Relaxed structures: I4/mcm Nb5Si3(110) on Pm-3m FeNi3(100)

1 cell of Nb5Si3(110) on 3 of FeNi3(100), with [001] along [011]; the film is strained by +4.8% and −1.9% in the plane and −0.6% along its normal. The learned potential PET-MAD placed the film on the substrate, for up to three pairs of terminations. DFT then relaxed up to 6 Å on each side of the interface, with the rest of the substrate held and the rest of the film rigid, and the same atoms of each slab alone.

The interface (12 Fe, 20 Nb, 36 Ni and 12 Si atoms), relaxed in r2SCAN+rVV10:
80
Lattice="3.5046 3.5046 0 -7.0092 3.5046 0 0 0 40.32" pbc="T T F"
Ni -3.505 1.752 6.997
Ni 0 1.752 6.997
Ni -5.257 3.505 6.997
Ni -1.752 3.505 6.997
Ni 1.752 3.505 6.997
Ni -3.505 5.257 6.997
Fe 0 0 8.75
Ni -1.752 1.752 8.75
Ni 1.752 1.752 8.75
Fe -3.505 3.505 8.75
Fe 0 3.505 8.75
Ni -1.752 5.257 8.75
Ni -3.505 1.752 10.502
Ni 0 1.752 10.502
Ni -5.257 3.505 10.502
Ni -1.752 3.505 10.502
Ni 1.752 3.505 10.502
Ni -3.505 5.257 10.502
Fe 0 0 12.254
Ni -1.752 1.752 12.254
Ni 1.752 1.752 12.254
Fe -3.505 3.505 12.254
Fe 0 3.505 12.254
Ni -1.752 5.257 12.254
Ni -3.505 1.752 14.007
Ni 0 1.752 14.007
Ni -5.257 3.505 14.007
Ni -1.752 3.505 14.007
Ni 1.752 3.505 14.007
Ni -3.505 5.257 14.007
Ni -1.764 1.757 15.738
Fe -3.493 3.503 15.74
Fe -0.011 3.508 15.74
Ni -1.741 5.253 15.738
Fe 0.001 0 15.767
Ni 1.753 1.753 15.763
Ni -3.505 1.754 17.497
Ni -0.04 1.798 17.474
Ni -5.221 3.467 17.481
Ni -1.753 3.506 17.509
Ni 1.72 3.544 17.48
Ni -3.463 5.215 17.477
Fe 0.003 0.005 19.085
Ni 1.753 1.753 19.058
Ni -1.755 1.796 19.306
Fe -3.55 3.422 19.316
Fe 0.048 3.59 19.308
Ni -1.749 5.216 19.312
Nb 0.192 1.6 21.069
Nb -3.71 5.436 21.069
Si -1.759 3.518 21.301
Nb -4.602 2.834 21.97
Nb 1.078 4.21 21.968
Si -0.01 0.017 23.062
Si 1.743 1.77 23.082
Nb -0.71 2.466 23.894
Nb -2.812 4.578 23.895
Si -3.512 1.77 24.145
Nb 1.855 3.413 25.088
Nb -5.378 3.631 25.088
Si -0.041 1.797 26.497
Nb -2.631 2.653 26.497
Nb -0.89 4.393 26.496
Si -3.483 5.246 26.496
Nb 1.861 3.407 27.93
Nb -5.384 3.64 27.93
Si -3.514 1.771 28.835
Nb -0.654 2.416 29.025
Nb -2.87 4.631 29.026
Si -0.01 0.018 30.058
Si 1.743 1.769 30.058
Nb -4.583 2.835 30.938
Nb 1.055 4.204 30.937
Si -1.765 3.521 31.135
Nb 0.108 1.649 32.204
Nb -3.637 5.396 32.205
Nb -2.638 2.651 33.385
Si -5.184 3.44 33.432
Si 1.653 3.608 33.43
Nb -0.891 4.397 33.383

The strained slab of I4/mcm Nb5Si3(110) alone (20 Nb and 12 Si atoms), relaxed in r2SCAN+rVV10:
32
Lattice="3.5046 3.5046 0 -7.0092 3.5046 0 0 0 25.6" pbc="T T F"
Nb 0.206 1.552 6.575
Nb -3.725 5.494 6.575
Si -1.76 3.523 7.134
Nb -4.622 2.882 7.608
Nb 1.101 4.165 7.608
Si -0.008 0.018 8.595
Si 1.744 1.771 8.593
Nb -0.704 2.457 9.456
Nb -2.816 4.589 9.456
Si -3.512 1.771 9.721
Nb 1.876 3.39 10.635
Nb -5.397 3.656 10.635
Si -0.04 1.797 12.064
Nb -2.63 2.653 12.064
Nb -0.889 4.394 12.063
Si -3.482 5.246 12.063
Nb 1.862 3.408 13.497
Nb -5.383 3.64 13.497
Si -3.513 1.772 14.402
Nb -0.653 2.417 14.592
Nb -2.869 4.632 14.593
Si -0.009 0.019 15.625
Si 1.744 1.77 15.625
Nb -4.582 2.835 16.505
Nb 1.056 4.205 16.504
Si -1.764 3.521 16.702
Nb 0.109 1.649 17.771
Nb -3.636 5.397 17.772
Nb -0.89 4.398 18.95
Nb -2.637 2.652 18.952
Si -5.183 3.44 18.999
Si 1.654 3.609 18.997

The strained slab of I4/mcm Nb5Si3(110) alone (20 Nb and 12 Si atoms), relaxed in r2SCAN+rVV10:
32
Lattice="3.5046 3.5046 0 -7.0092 3.5046 0 0 0 25.6" pbc="T T F"
Nb -2.234 3.089 6.627
Si -4.774 3.867 6.622
Si 2.021 4.062 6.622
Nb -0.517 4.842 6.631
Nb 0.477 2.099 7.8
Nb -3.23 5.83 7.8
Si -1.377 3.964 8.897
Nb -2.084 1.164 9.122
Nb -4.173 3.26 9.122
Si 2.129 2.212 9.942
Si 0.376 0.46 9.953
Nb -0.26 2.847 10.991
Nb -2.492 5.081 10.991
Si -3.127 2.212 11.237
Nb 2.247 3.847 12.097
Nb -4.998 4.08 12.096
Si 0.344 2.239 13.529
Nb -2.246 3.095 13.529
Nb -0.506 4.835 13.528
Si -3.098 5.688 13.528
Nb 2.231 3.862 14.923
Nb -4.981 4.066 14.923
Si -3.128 2.213 15.835
Nb -0.302 2.893 16.103
Nb -2.448 5.04 16.104
Si 0.376 0.462 16.954
Si 2.131 2.213 16.957
Nb -2.008 1.095 17.964
Nb -4.25 3.331 17.962
Si -1.374 3.966 18.439
Nb 0.607 1.98 18.99
Nb -3.354 5.946 18.989

The interface (12 Fe, 20 Nb, 36 Ni and 12 Si atoms), relaxed in r2SCAN+rVV10:
80
Lattice="3.5046 3.5046 0 -7.0092 3.5046 0 0 0 40.32" pbc="T T F"
Ni -3.505 1.752 6.909
Ni 0 1.752 6.909
Ni -5.257 3.505 6.909
Ni -1.752 3.505 6.909
Ni 1.752 3.505 6.909
Ni -3.505 5.257 6.909
Fe 0 0 8.662
Ni -1.752 1.752 8.662
Ni 1.752 1.752 8.662
Fe -3.505 3.505 8.662
Fe 0 3.505 8.662
Ni -1.752 5.257 8.662
Ni -3.505 1.752 10.414
Ni 0 1.752 10.414
Ni -5.257 3.505 10.414
Ni -1.752 3.505 10.414
Ni 1.752 3.505 10.414
Ni -3.505 5.257 10.414
Fe 0 0 12.166
Ni -1.752 1.752 12.166
Ni 1.752 1.752 12.166
Fe -3.505 3.505 12.166
Fe 0 3.505 12.166
Ni -1.752 5.257 12.166
Ni -3.505 1.752 13.919
Ni 0 1.752 13.919
Ni -5.257 3.505 13.919
Ni -1.752 3.505 13.919
Ni 1.752 3.505 13.919
Ni -3.505 5.257 13.919
Ni -1.762 1.761 15.662
Fe -3.505 3.505 15.65
Fe -0.001 3.506 15.673
Ni -5.249 5.248 15.663
Ni -1.753 5.257 15.661
Fe -3.505 7.008 15.673
Ni -3.517 1.766 17.412
Ni -0.002 1.752 17.382
Ni -5.243 3.493 17.414
Ni -1.767 3.517 17.413
Ni 1.751 3.504 17.382
Ni -3.494 5.244 17.412
Ni -1.716 1.711 19.082
Ni 1.711 1.791 19.082
Fe -0.124 3.624 19.163
Ni -1.75 5.261 19.242
Fe -3.387 6.887 19.163
Fe -3.502 3.509 19.266
Si -0.004 1.75 20.655
Si 1.748 3.502 20.657
Nb -2.461 2.442 21.518
Nb -4.56 4.561 21.518
Si -1.759 5.253 21.567
Nb -0.102 0.096 22.654
Nb 0.091 3.402 22.654
Si -1.803 1.784 24.033
Nb -4.385 2.629 24.006
Nb -2.636 4.374 24.006
Si -5.217 5.219 24.033
Nb -0.134 0.125 25.459
Nb 0.122 3.373 25.459
Si -1.759 5.253 26.364
Nb -2.422 2.409 26.564
Nb -4.6 4.591 26.564
Si -0.005 1.75 27.55
Si 1.747 3.503 27.55
Nb -0.67 4.162 28.537
Nb -2.849 6.343 28.535
Si -3.511 3.498 28.724
Nb -1.638 1.626 29.657
Nb 1.626 1.869 29.653
Nb -2.632 4.379 31.049
Nb -4.393 2.621 31.05
Si -0.042 3.531 31.078
Si -3.479 6.97 31.076
Nb -1.701 1.694 32.421
Nb 1.696 1.8 32.411
Nb -0.801 4.291 33.436
Nb -2.734 6.22 33.437
Si -3.506 3.501 33.472

The strained slab of I4/mcm Nb5Si3(110) alone (20 Nb and 12 Si atoms), relaxed in r2SCAN+rVV10:
32
Lattice="3.5046 3.5046 0 -7.0092 3.5046 0 0 0 25.92" pbc="T T F"
Si -0.005 1.747 6.484
Si 1.748 3.499 6.484
Nb -2.419 2.406 7.494
Nb -4.599 4.592 7.495
Si -1.757 5.252 7.533
Nb -0.083 0.066 8.534
Nb 0.075 3.428 8.533
Si -1.789 1.771 9.95
Si -5.23 5.228 9.95
Nb -4.378 2.632 9.96
Nb -2.641 4.366 9.96
Nb -0.131 0.124 11.4
Nb 0.121 3.37 11.4
Si -1.757 5.252 12.298
Nb -2.421 2.408 12.498
Nb -4.599 4.59 12.498
Si -0.004 1.748 13.484
Si 1.748 3.501 13.484
Nb -0.669 4.16 14.471
Nb -2.848 6.342 14.469
Si -3.51 3.496 14.659
Nb -1.637 1.624 15.591
Nb 1.627 1.867 15.587
Nb -4.391 2.619 16.985
Si -0.041 3.53 17.012
Nb -2.631 4.377 16.983
Si -3.477 6.968 17.011
Nb 1.697 1.798 18.345
Nb -1.7 1.692 18.355
Si -3.505 3.499 19.407
Nb -0.8 4.289 19.37
Nb -2.732 6.218 19.372
